Relaxed structures from a DFT study of these cases:
- MoO2Br2 adsorbed on a full inhibitor layer of aniline (bound by aniline → C6H6N* + ½ H2; 2.6 per nm²) on bare Mo(110)
- the reaction [C6H5N]H* + MoO2Br2 → [C6H5N]MoO2Br* + HBr at a full inhibitor layer of aniline (bound by aniline → C6H6N* + ½ H2; 2.6 per nm²) on bare Mo(110)
- MoO2Br2 adsorbed on a full inhibitor layer of aniline (bound by aniline → C6H6N* + ½ H2; 2.6 per nm²), less one molecule per cell, on bare Mo(110)

They can include metastable forms and reference structures, such as a clean host or a free molecule. Learned potentials proposed many of the starting structures, and made any amorphous part.

A slab (Br2C18H18Mo89N3O2), relaxed in r2SCAN+rVV10 with the first 44 atoms held:
132
Lattice="12.9631 0 0 -6.1003 11.8623 0 0 0 22.5" pbc="T T F"
Mo 6.482 0 6
Mo 9.15 0.539 6
Mo 11.819 1.078 6
Mo 1.525 1.618 6
Mo 4.194 2.157 6
Mo 6.863 2.696 6
Mo 9.532 3.235 6
Mo -0.762 3.774 6
Mo 1.906 4.314 6
Mo 4.575 4.853 6
Mo 7.244 5.392 6
Mo -3.05 5.931 6
Mo -0.381 6.47 6
Mo 2.288 7.01 6
Mo 4.957 7.549 6
Mo 7.625 8.088 6
Mo -2.669 8.627 6
Mo 0 9.166 6
Mo 2.669 9.706 6
Mo 5.338 10.245 6
Mo -4.957 10.784 6
Mo -2.288 11.323 6
Mo 0 0 8.223
Mo 2.669 0.539 8.223
Mo 5.338 1.078 8.223
Mo 8.007 1.618 8.223
Mo 10.676 2.157 8.223
Mo 0.381 2.696 8.223
Mo 3.05 3.235 8.223
Mo 5.719 3.774 8.223
Mo 8.388 4.314 8.223
Mo -1.906 4.853 8.223
Mo 0.763 5.392 8.223
Mo 3.431 5.931 8.223
Mo 6.1 6.47 8.223
Mo 8.769 7.01 8.223
Mo -1.525 7.549 8.223
Mo 1.144 8.088 8.223
Mo 3.813 8.627 8.223
Mo 6.482 9.166 8.223
Mo -3.813 9.706 8.223
Mo -1.144 10.245 8.223
Mo 1.525 10.784 8.223
Mo 4.194 11.323 8.223
Mo 1.544 1.577 10.411
Mo 6.87 2.674 10.424
Mo 9.556 3.227 10.44
Mo -0.787 3.795 10.445
Mo 4.572 4.852 10.427
Mo 2.285 7.007 10.445
Mo 4.956 7.536 10.406
Mo 0.005 9.183 10.439
Mo -4.976 10.776 10.416
Mo 6.467 0.007 10.454
Mo 9.178 0.527 10.476
Mo 11.807 1.064 10.456
Mo 4.208 2.169 10.47
Mo 1.916 4.315 10.462
Mo 7.22 5.392 10.455
Mo 9.89 5.939 10.456
Mo -0.369 6.453 10.49
Mo 7.607 8.09 10.494
Mo -2.672 8.625 10.483
Mo 2.638 9.72 10.469
Mo 5.331 10.241 10.471
Mo -2.263 11.342 10.456
Mo 0.472 2.701 12.461
Mo 2.667 0.581 12.555
Mo 8.023 1.614 12.635
Mo 2.982 3.311 12.603
Mo 8.396 4.21 12.579
Mo 3.385 5.931 12.647
Mo 6.085 6.401 12.604
Mo -1.52 7.647 12.614
Mo 3.945 8.584 12.565
Mo -3.785 9.775 12.581
Mo 1.578 10.783 12.614
Mo 5.337 1.132 12.681
Mo 10.748 2.142 12.716
Mo 5.67 3.75 12.665
Mo 0.719 5.495 12.741
Mo 1.158 8.087 12.714
Mo 6.566 9.114 12.675
Mo -1.128 10.316 12.713
Mo 4.184 11.323 12.734
Mo 6.838 11.823 12.66
Mo -1.951 4.911 12.753
Mo 8.668 6.849 12.817
O -2.635 6.58 14.023
O 8.222 8.564 13.981
N -0.515 4.573 14.358
N 7.254 6.039 14.379
N 2.773 10.602 14.383
C 1.05 1.118 14.561
C 0.961 2.591 14.587
C -0.38 3.16 14.552
C 7.114 4.619 14.584
Mo -2.663 8.718 14.553
C 2.758 9.18 14.582
C 4.041 8.531 14.747
C 6.9 1.763 14.836
C 11.416 2.351 14.848
C 5.701 2.577 14.807
C 8.306 3.839 14.806
C 5.81 4.021 14.826
C 4.053 7.079 14.784
C -0.087 0.301 14.875
H 2.029 0.703 14.857
C 11.565 0.911 14.864
C 8.185 2.389 14.876
C 2.854 6.318 14.9
C 1.577 7.019 14.892
C 1.543 8.455 14.882
H 1.763 3.161 15.065
H 4.974 6.631 15.137
H 4.798 2.152 15.236
H -0.796 5.086 15.197
H 7.342 6.598 15.23
H 4.841 9.085 15.233
H 2.551 11.137 15.224
H 10.771 0.333 15.33
H 6.819 0.772 15.266
H 9.146 4.347 15.272
H 5.033 4.608 15.296
H 0.704 8.983 15.316
H 8.965 1.834 15.38
H 10.625 2.819 15.424
H 2.9 5.36 15.408
H 0.742 6.527 15.375
Br -1.309 10.705 15.379
H 6.924 11.206 15.362
Br -3.191 7.956 16.948

A slab (Br2C18H18Mo89N3O2), relaxed in r2SCAN+rVV10 with the first 44 atoms held:
132
Lattice="12.9631 0 0 -6.1003 11.8623 0 0 0 22.5" pbc="T T F"
Mo 6.482 0 6
Mo 9.15 0.539 6
Mo 11.819 1.078 6
Mo 1.525 1.618 6
Mo 4.194 2.157 6
Mo 6.863 2.696 6
Mo 9.532 3.235 6
Mo -0.762 3.774 6
Mo 1.906 4.314 6
Mo 4.575 4.853 6
Mo 7.244 5.392 6
Mo -3.05 5.931 6
Mo -0.381 6.47 6
Mo 2.288 7.01 6
Mo 4.957 7.549 6
Mo 7.625 8.088 6
Mo -2.669 8.627 6
Mo 0 9.166 6
Mo 2.669 9.706 6
Mo 5.338 10.245 6
Mo -4.957 10.784 6
Mo -2.288 11.323 6
Mo 0 0 8.223
Mo 2.669 0.539 8.223
Mo 5.338 1.078 8.223
Mo 8.007 1.618 8.223
Mo 10.676 2.157 8.223
Mo 0.381 2.696 8.223
Mo 3.05 3.235 8.223
Mo 5.719 3.774 8.223
Mo 8.388 4.314 8.223
Mo -1.906 4.853 8.223
Mo 0.763 5.392 8.223
Mo 3.431 5.931 8.223
Mo 6.1 6.47 8.223
Mo 8.769 7.01 8.223
Mo -1.525 7.549 8.223
Mo 1.144 8.088 8.223
Mo 3.813 8.627 8.223
Mo 6.482 9.166 8.223
Mo -3.813 9.706 8.223
Mo -1.144 10.245 8.223
Mo 1.525 10.784 8.223
Mo 4.194 11.323 8.223
Mo 6.469 0.035 10.436
Mo 1.533 1.591 10.394
Mo 6.867 2.691 10.441
Mo 9.558 3.227 10.42
Mo 4.574 4.862 10.418
Mo 9.884 5.919 10.45
Mo 2.285 6.994 10.448
Mo 4.948 7.543 10.392
Mo 0.016 9.171 10.411
Mo -4.936 10.773 10.441
Mo 9.177 0.527 10.495
Mo 11.834 1.051 10.464
Mo 4.186 2.173 10.482
Mo -0.771 3.801 10.483
Mo 1.904 4.305 10.473
Mo 7.226 5.405 10.458
Mo -0.38 6.45 10.479
Mo 7.62 8.093 10.479
Mo -2.67 8.584 10.458
Mo 2.666 9.744 10.482
Mo 5.335 10.241 10.486
Mo -2.286 11.319 10.479
Mo -1.091 10.221 12.478
Mo 7.97 1.737 12.617
Mo 0.52 2.641 12.558
Mo 3.049 3.246 12.573
Mo 5.654 3.843 12.625
Mo 8.464 4.258 12.639
Mo 3.379 5.986 12.604
Mo 6.106 6.503 12.58
Mo -1.633 7.54 12.6
Mo 1.129 8.134 12.616
Mo 3.879 8.589 12.628
Mo 6.463 9.198 12.588
Mo 6.857 11.849 12.626
Mo 2.745 0.463 12.675
Mo 10.73 2.144 12.674
Mo -1.845 4.885 12.678
Mo 8.668 6.947 12.709
Mo 1.489 10.891 12.667
Mo 5.414 1.136 12.847
Mo 0.769 5.508 12.833
Mo -3.883 9.646 12.762
Mo 4.114 11.425 12.827
O -2.098 9.075 13.901
O -0.315 11.302 14.055
N -0.586 4.682 14.422
N 7.217 6.331 14.383
N 2.679 10.69 14.43
C -0.602 3.261 14.594
C 7.04 4.917 14.579
C 2.537 9.274 14.59
Mo -2.323 11.013 14.584
C 3.681 7.082 14.695
C 0.58 1.117 14.813
C 11.064 1.144 14.833
C 6.79 2.043 14.754
C 0.637 2.564 14.762
C 11.109 2.59 14.826
C 8.096 2.691 14.752
C 5.613 2.887 14.828
C 8.223 4.138 14.819
C 5.744 4.311 14.812
C 2.399 6.374 14.795
C 1.191 7.191 14.837
C 3.752 8.535 14.789
C 1.259 8.628 14.798
C 12.318 0.405 14.879
H 0.417 9.217 15.143
H 1.464 0.624 15.194
H 1.482 3.076 15.214
H 4.933 4.902 15.207
H 4.529 6.594 15.159
H 7.106 6.908 15.215
H 2.328 11.222 15.225
H 6.733 1.101 15.293
H 8.854 2.118 15.266
H 4.72 2.472 15.279
H 10.346 3.172 15.316
H -0.828 5.188 15.273
H 0.316 6.785 15.328
H 4.557 9.011 15.339
H 10.229 0.688 15.356
H 9.027 4.616 15.369
H 2.397 5.469 15.396
Br -4.551 9.66 15.365
H 6.229 11.302 15.368
Br 3.79 0.534 16.676
